Relaxed structures from a DFT study of TaCp(CO)2 adsorbed on Si-terminated TaSi2(10-12)

They can include metastable forms and reference structures, such as a clean host or a free molecule. Learned potentials proposed many of the starting structures, and made any amorphous part.

A slab (C7H5O2Si80Ta37), relaxed in rev-vdW-DF2 with the first 60 atoms held:
131
Lattice="14.3049 0 0 -1.4219 14.2341 0 0 0 25" pbc="T T F"
Si 10.787 1.638 6
Si 6.519 2.264 6.038
Si -0.297 5.197 6
Si 9.74 5.822 6.038
Si 2.923 8.755 6
Si 12.961 9.381 6.038
Si 6.144 12.314 6
Si 1.877 12.939 6.038
Si 13.721 0.529 6.488
Si 2.636 4.087 6.488
Si 5.857 7.646 6.488
Si 9.078 11.204 6.488
Ta 8.317 0.564 6.88
Si 4.068 1.101 6.86
Ta 11.538 4.123 6.88
Si 7.289 4.66 6.86
Ta 0.454 7.681 6.88
Si 10.509 8.218 6.86
Ta 3.675 11.24 6.88
Si -0.575 11.777 6.86
Ta 0.257 3.004 7.31
Ta 3.478 6.563 7.31
Ta 6.698 10.121 7.31
Ta 9.919 13.68 7.31
Ta 1.67 0.107 7.74
Ta 4.891 3.665 7.74
Ta 8.112 7.224 7.74
Ta 11.332 10.782 7.74
Si 9.069 3.049 7.759
Si 12.289 6.607 7.759
Si 1.205 10.166 7.759
Si 4.426 13.724 7.759
Si 12.182 1.921 8.132
Si 1.098 5.48 8.132
Si 4.319 9.038 8.132
Si 7.539 12.597 8.132
Si 6.761 2.045 8.581
Si 2.493 2.671 8.62
Si 9.981 5.604 8.581
Si 5.714 6.229 8.62
Si 13.202 9.162 8.581
Si 8.935 9.788 8.62
Si 2.118 12.721 8.581
Si 12.156 13.346 8.62
Si 9.695 0.936 9.069
Si 12.915 4.494 9.069
Si 1.831 8.053 9.069
Si 5.052 11.611 9.069
Si 0.042 1.508 9.442
Si 3.263 5.067 9.442
Si 6.483 8.625 9.442
Si 9.704 12.184 9.442
Ta 4.291 0.971 9.461
Ta 7.512 4.53 9.461
Ta 10.733 8.088 9.461
Ta -0.351 11.647 9.461
Ta 10.536 3.411 9.891
Ta -0.548 6.97 9.891
Ta 2.672 10.528 9.891
Ta 5.893 14.087 9.891
Ta 11.947 0.515 10.3
Si 5.036 3.435 10.299
Ta 0.859 4.069 10.294
Ta 4.088 7.623 10.342
Si 11.488 10.56 10.309
Ta 7.308 11.189 10.297
Si 0.4 14.119 10.309
Si 8.282 7.026 10.357
Si 8.192 2.312 10.687
Si 11.406 5.892 10.702
Si 0.311 9.443 10.695
Si 3.533 13.007 10.681
Si 2.692 2.453 11.245
Si 12.769 3.088 11.181
Si 5.953 5.997 11.151
Si 1.691 6.629 11.154
Si 4.925 10.177 11.21
Si 8.133 13.752 11.165
Si 9.16 9.581 11.258
Si 12.357 13.135 11.252
Si 5.637 1.333 11.724
Si 8.894 4.88 11.669
Si 12.07 8.462 11.73
Si 0.99 12.041 11.715
Ta 0.281 1.414 12.024
Ta 3.518 4.969 12.02
Ta 9.946 12.089 12.019
Ta 6.748 8.477 12.087
Si 10.394 1.926 12.214
Si 13.624 5.476 12.191
Si 2.505 9.077 12.191
Si 5.749 12.609 12.18
Ta 3.31 0.227 12.38
Ta 6.534 3.721 12.354
Ta 12.975 10.91 12.385
Ta 9.741 7.36 12.507
Ta 7.911 0.91 12.833
Ta 11.133 4.477 12.843
Ta 0.052 8.028 12.824
Ta 3.265 11.607 12.798
Si 12.202 0.266 12.943
Si 1.153 3.835 12.935
Si 7.517 10.977 12.929
Si 4.24 7.413 13.047
Si 4.127 2.642 13.237
Si 10.645 9.839 13.249
Si -0.504 13.349 13.234
Si 12.751 2.629 13.584
Si 8.851 3.311 13.628
Si 6.279 5.883 13.626
Si 1.722 6.218 13.553
Si 12.143 6.854 13.635
Si 1.002 10.45 13.625
Si 8.124 13.327 13.574
Si 4.226 13.964 13.626
Si 4.954 9.915 13.7
C 7.614 7.472 13.841
O 8.808 7.11 14.3
Ta 5.88 7.985 15.074
C 4.427 6.62 15.629
H 8.512 9.504 15.682
O 3.653 5.839 16.016
H 6.247 10.92 16.133
C 7.638 9.163 16.236
C 6.436 9.895 16.446
H 8.243 7.095 16.846
C 7.498 7.886 16.858
C 5.543 9.067 17.193
C 6.215 7.835 17.462
H 4.543 9.339 17.522
H 5.809 6.997 18.023

A slab (C7H5O2Si80Ta37), relaxed in rev-vdW-DF2 with the first 60 atoms held:
131
Lattice="14.3049 0 0 -1.4219 14.2341 0 0 0 25" pbc="T T F"
Si 10.787 1.638 6
Si 6.519 2.264 6.038
Si -0.297 5.197 6
Si 9.74 5.822 6.038
Si 2.923 8.755 6
Si 12.961 9.381 6.038
Si 6.144 12.314 6
Si 1.877 12.939 6.038
Si 13.721 0.529 6.488
Si 2.636 4.087 6.488
Si 5.857 7.646 6.488
Si 9.078 11.204 6.488
Ta 8.317 0.564 6.88
Si 4.068 1.101 6.86
Ta 11.538 4.123 6.88
Si 7.289 4.66 6.86
Ta 0.454 7.681 6.88
Si 10.509 8.218 6.86
Ta 3.675 11.24 6.88
Si -0.575 11.777 6.86
Ta 0.257 3.004 7.31
Ta 3.478 6.563 7.31
Ta 6.698 10.121 7.31
Ta 9.919 13.68 7.31
Ta 1.67 0.107 7.74
Ta 4.891 3.665 7.74
Ta 8.112 7.224 7.74
Ta 11.332 10.782 7.74
Si 9.069 3.049 7.759
Si 12.289 6.607 7.759
Si 1.205 10.166 7.759
Si 4.426 13.724 7.759
Si 12.182 1.921 8.132
Si 1.098 5.48 8.132
Si 4.319 9.038 8.132
Si 7.539 12.597 8.132
Si 6.761 2.045 8.581
Si 2.493 2.671 8.62
Si 9.981 5.604 8.581
Si 5.714 6.229 8.62
Si 13.202 9.162 8.581
Si 8.935 9.788 8.62
Si 2.118 12.721 8.581
Si 12.156 13.346 8.62
Si 9.695 0.936 9.069
Si 12.915 4.494 9.069
Si 1.831 8.053 9.069
Si 5.052 11.611 9.069
Si 0.042 1.508 9.442
Si 3.263 5.067 9.442
Si 6.483 8.625 9.442
Si 9.704 12.184 9.442
Ta 4.291 0.971 9.461
Ta 7.512 4.53 9.461
Ta 10.733 8.088 9.461
Ta -0.351 11.647 9.461
Ta 10.536 3.411 9.891
Ta -0.548 6.97 9.891
Ta 2.672 10.528 9.891
Ta 5.893 14.087 9.891
Ta 11.96 0.518 10.339
Si 5.049 3.446 10.311
Ta 0.871 4.087 10.288
Si 8.263 6.998 10.313
Ta 4.085 7.634 10.302
Si 11.489 10.557 10.304
Ta 7.304 11.189 10.291
Si 0.401 14.143 10.315
Si 8.185 2.325 10.7
Si 11.397 5.887 10.687
Si 0.322 9.439 10.69
Si 3.539 13.002 10.694
Si 12.775 3.076 11.196
Si 1.696 6.644 11.162
Si 4.909 10.203 11.175
Si 8.13 13.76 11.156
Si 2.69 2.457 11.268
Si 5.912 6.013 11.258
Si 9.123 9.56 11.254
Si 12.359 13.127 11.271
Si 5.654 1.365 11.706
Si 8.869 4.915 11.716
Si 12.083 8.466 11.713
Si 1.009 12.031 11.704
Ta 0.28 1.422 12.025
Ta 3.494 4.966 12.029
Ta 6.716 8.526 12.024
Ta 9.922 12.065 11.998
Si 13.608 5.518 12.175
Si 2.531 9.056 12.217
Si 5.757 12.599 12.208
Si 10.412 1.923 12.251
Ta 3.339 0.22 12.371
Ta 6.544 3.788 12.387
Ta 9.763 7.34 12.382
Ta 12.988 10.88 12.356
Ta 7.913 0.916 12.831
Ta 11.151 4.49 12.818
Ta 0.041 8.046 12.833
Ta 3.259 11.601 12.841
Si 1.068 3.921 12.904
Si 4.337 7.393 12.94
Si 7.558 10.957 12.93
Si 12.141 0.222 13.017
Si 4.172 2.655 13.229
Si 7.373 6.229 13.231
Si 10.598 9.786 13.217
Si -0.559 13.416 13.28
Si 8.875 3.329 13.626
Si 1.714 6.271 13.575
Si 12.09 6.869 13.632
Si 4.902 9.777 13.578
Si 0.981 10.46 13.624
Si 8.171 13.345 13.55
Si 4.228 13.995 13.612
Si 12.998 2.874 13.672
Ta 13.784 0.742 15.074
H 2.181 2.268 15.088
C 11.761 13.037 15.44
C 11.843 1.134 15.664
C 1.485 1.836 15.804
O 11.415 11.988 15.793
H 0.856 13.983 16.036
O 10.791 1.354 16.1
C 1.539 0.501 16.303
H 0.117 3.547 16.307
C 0.395 2.504 16.439
C 0.477 0.342 17.242
C 14.08 1.575 17.327
H -1.168 13.676 17.808
H 13.225 1.777 17.966

A slab (C7H5O2Si80Ta37), relaxed in rev-vdW-DF2 with the first 60 atoms held:
131
Lattice="14.3049 0 0 -1.4219 14.2341 0 0 0 25" pbc="T T F"
Si 10.787 1.638 6
Si 6.519 2.264 6.038
Si -0.297 5.197 6
Si 9.74 5.822 6.038
Si 2.923 8.755 6
Si 12.961 9.381 6.038
Si 6.144 12.314 6
Si 1.877 12.939 6.038
Si 13.721 0.529 6.488
Si 2.636 4.087 6.488
Si 5.857 7.646 6.488
Si 9.078 11.204 6.488
Ta 8.317 0.564 6.88
Si 4.068 1.101 6.86
Ta 11.538 4.123 6.88
Si 7.289 4.66 6.86
Ta 0.454 7.681 6.88
Si 10.509 8.218 6.86
Ta 3.675 11.24 6.88
Si -0.575 11.777 6.86
Ta 0.257 3.004 7.31
Ta 3.478 6.563 7.31
Ta 6.698 10.121 7.31
Ta 9.919 13.68 7.31
Ta 1.67 0.107 7.74
Ta 4.891 3.665 7.74
Ta 8.112 7.224 7.74
Ta 11.332 10.782 7.74
Si 9.069 3.049 7.759
Si 12.289 6.607 7.759
Si 1.205 10.166 7.759
Si 4.426 13.724 7.759
Si 12.182 1.921 8.132
Si 1.098 5.48 8.132
Si 4.319 9.038 8.132
Si 7.539 12.597 8.132
Si 6.761 2.045 8.581
Si 2.493 2.671 8.62
Si 9.981 5.604 8.581
Si 5.714 6.229 8.62
Si 13.202 9.162 8.581
Si 8.935 9.788 8.62
Si 2.118 12.721 8.581
Si 12.156 13.346 8.62
Si 9.695 0.936 9.069
Si 12.915 4.494 9.069
Si 1.831 8.053 9.069
Si 5.052 11.611 9.069
Si 0.042 1.508 9.442
Si 3.263 5.067 9.442
Si 6.483 8.625 9.442
Si 9.704 12.184 9.442
Ta 4.291 0.971 9.461
Ta 7.512 4.53 9.461
Ta 10.733 8.088 9.461
Ta -0.351 11.647 9.461
Ta 10.536 3.411 9.891
Ta -0.548 6.97 9.891
Ta 2.672 10.528 9.891
Ta 5.893 14.087 9.891
Ta 11.952 0.525 10.292
Si 5.04 3.438 10.31
Ta 0.863 4.074 10.303
Si 8.267 7.007 10.331
Ta 4.084 7.624 10.292
Si 11.498 10.584 10.306
Ta 7.314 11.193 10.313
Si 0.401 14.122 10.312
Si 8.178 2.331 10.697
Si 11.408 5.869 10.69
Si 0.32 9.44 10.693
Si 3.537 13.001 10.694
Si 12.777 3.08 11.168
Si 5.913 5.996 11.223
Si 1.69 6.642 11.176
Si 9.158 9.578 11.204
Si 4.906 10.2 11.154
Si 8.128 13.77 11.216
Si 2.692 2.453 11.255
Si 12.354 13.136 11.266
Si 5.657 1.356 11.717
Si 8.861 4.952 11.74
Si 12.084 8.436 11.712
Si 1.015 12.045 11.705
Ta 0.277 1.405 12.029
Ta 3.496 4.966 12.025
Ta 6.694 8.505 12.015
Ta 9.92 12.109 12.01
Si 10.388 1.949 12.18
Si 13.628 5.476 12.209
Si 2.536 9.037 12.197
Si 5.752 12.609 12.243
Ta 3.327 0.23 12.383
Ta 6.541 3.781 12.372
Ta 13.02 10.897 12.361
Ta 9.703 7.407 12.507
Ta 7.934 0.919 12.836
Ta 11.133 4.478 12.839
Ta 0.03 8.031 12.837
Ta 3.268 11.59 12.826
Si 12.151 0.333 12.918
Si 1.126 3.816 12.947
Si 4.36 7.376 12.933
Si 7.429 10.931 12.944
Si 10.642 9.931 13.149
Si 4.149 2.667 13.228
Si -0.486 13.325 13.235
Si 7.242 6.192 13.27
Si 4.894 9.749 13.546
Si 12.774 2.672 13.579
Si 8.876 3.299 13.629
Si 1.654 6.193 13.579
Si 12.094 6.839 13.639
Si 1.013 10.428 13.602
Si 4.223 14.003 13.63
Si 8.277 13.414 13.735
C 9.267 8.685 14.175
Ta 9.133 11.158 14.964
H 11.618 12.98 15.117
O 8.721 8.982 15.255
C 7.182 11.487 15.562
H 12.091 10.404 15.756
C 11.007 12.374 15.781
O 6.139 11.702 16.029
C 11.26 11.006 16.117
C 9.865 12.808 16.516
H 9.452 13.813 16.529
C 10.269 10.599 17.049
C 9.407 11.698 17.296
H 10.155 9.6 17.462
H 8.554 11.699 17.97

A slab (C7H5O2Si80Ta37), relaxed in rev-vdW-DF2 with the first 60 atoms held:
131
Lattice="14.3049 0 0 -1.4219 14.2341 0 0 0 25" pbc="T T F"
Si 10.787 1.638 6
Si 6.519 2.264 6.038
Si -0.297 5.197 6
Si 9.74 5.822 6.038
Si 2.923 8.755 6
Si 12.961 9.381 6.038
Si 6.144 12.314 6
Si 1.877 12.939 6.038
Si 13.721 0.529 6.488
Si 2.636 4.087 6.488
Si 5.857 7.646 6.488
Si 9.078 11.204 6.488
Ta 8.317 0.564 6.88
Si 4.068 1.101 6.86
Ta 11.538 4.123 6.88
Si 7.289 4.66 6.86
Ta 0.454 7.681 6.88
Si 10.509 8.218 6.86
Ta 3.675 11.24 6.88
Si -0.575 11.777 6.86
Ta 0.257 3.004 7.31
Ta 3.478 6.563 7.31
Ta 6.698 10.121 7.31
Ta 9.919 13.68 7.31
Ta 1.67 0.107 7.74
Ta 4.891 3.665 7.74
Ta 8.112 7.224 7.74
Ta 11.332 10.782 7.74
Si 9.069 3.049 7.759
Si 12.289 6.607 7.759
Si 1.205 10.166 7.759
Si 4.426 13.724 7.759
Si 12.182 1.921 8.132
Si 1.098 5.48 8.132
Si 4.319 9.038 8.132
Si 7.539 12.597 8.132
Si 6.761 2.045 8.581
Si 2.493 2.671 8.62
Si 9.981 5.604 8.581
Si 5.714 6.229 8.62
Si 13.202 9.162 8.581
Si 8.935 9.788 8.62
Si 2.118 12.721 8.581
Si 12.156 13.346 8.62
Si 9.695 0.936 9.069
Si 12.915 4.494 9.069
Si 1.831 8.053 9.069
Si 5.052 11.611 9.069
Si 0.042 1.508 9.442
Si 3.263 5.067 9.442
Si 6.483 8.625 9.442
Si 9.704 12.184 9.442
Ta 4.291 0.971 9.461
Ta 7.512 4.53 9.461
Ta 10.733 8.088 9.461
Ta -0.351 11.647 9.461
Ta 10.536 3.411 9.891
Ta -0.548 6.97 9.891
Ta 2.672 10.528 9.891
Ta 5.893 14.087 9.891
Ta 11.96 0.518 10.339
Si 5.049 3.446 10.311
Ta 0.871 4.087 10.288
Si 8.263 6.998 10.313
Ta 4.085 7.634 10.302
Si 11.489 10.557 10.304
Ta 7.304 11.189 10.291
Si 0.4 14.143 10.315
Si 8.185 2.325 10.7
Si 11.397 5.888 10.687
Si 0.322 9.439 10.69
Si 3.538 13.002 10.694
Si 12.775 3.077 11.196
Si 1.696 6.644 11.162
Si 4.909 10.203 11.175
Si 8.13 13.76 11.156
Si 2.69 2.457 11.268
Si 5.912 6.013 11.258
Si 9.123 9.56 11.254
Si 12.36 13.128 11.271
Si 5.655 1.365 11.706
Si 8.869 4.916 11.716
Si 12.083 8.466 11.713
Si 1.009 12.031 11.704
Ta 0.28 1.423 12.025
Ta 3.494 4.967 12.029
Ta 6.716 8.526 12.024
Ta 9.922 12.065 11.998
Si 13.608 5.517 12.176
Si 2.531 9.056 12.217
Si 5.757 12.599 12.208
Si 10.412 1.923 12.25
Ta 3.339 0.22 12.371
Ta 6.544 3.788 12.387
Ta 9.763 7.341 12.382
Ta 12.988 10.881 12.357
Ta 7.913 0.916 12.831
Ta 11.15 4.49 12.818
Ta 0.041 8.046 12.833
Ta 3.259 11.601 12.841
Si 1.069 3.919 12.905
Si 4.337 7.393 12.94
Si 7.558 10.956 12.93
Si 12.14 0.221 13.017
Si 4.173 2.655 13.228
Si 7.373 6.229 13.231
Si 10.598 9.786 13.217
Si -0.559 13.418 13.282
Si 8.17 13.343 13.55
Si 8.875 3.329 13.625
Si 1.712 6.268 13.575
Si 12.09 6.869 13.632
Si 4.902 9.776 13.578
Si 0.981 10.46 13.624
Si 4.228 13.995 13.612
Si 12.993 2.872 13.671
Ta 13.779 0.745 15.075
H 2.207 2.212 15.088
C 11.769 13.036 15.441
C 11.836 1.127 15.663
C 1.494 1.814 15.806
O 11.431 11.984 15.795
O 10.782 1.341 16.098
H 0.811 13.947 16.095
C 1.509 0.489 16.335
H 0.163 3.568 16.252
C 0.414 2.522 16.412
C 0.431 0.378 17.265
C 14.065 1.63 17.312
H -1.244 13.732 17.849
H 13.207 1.869 17.935
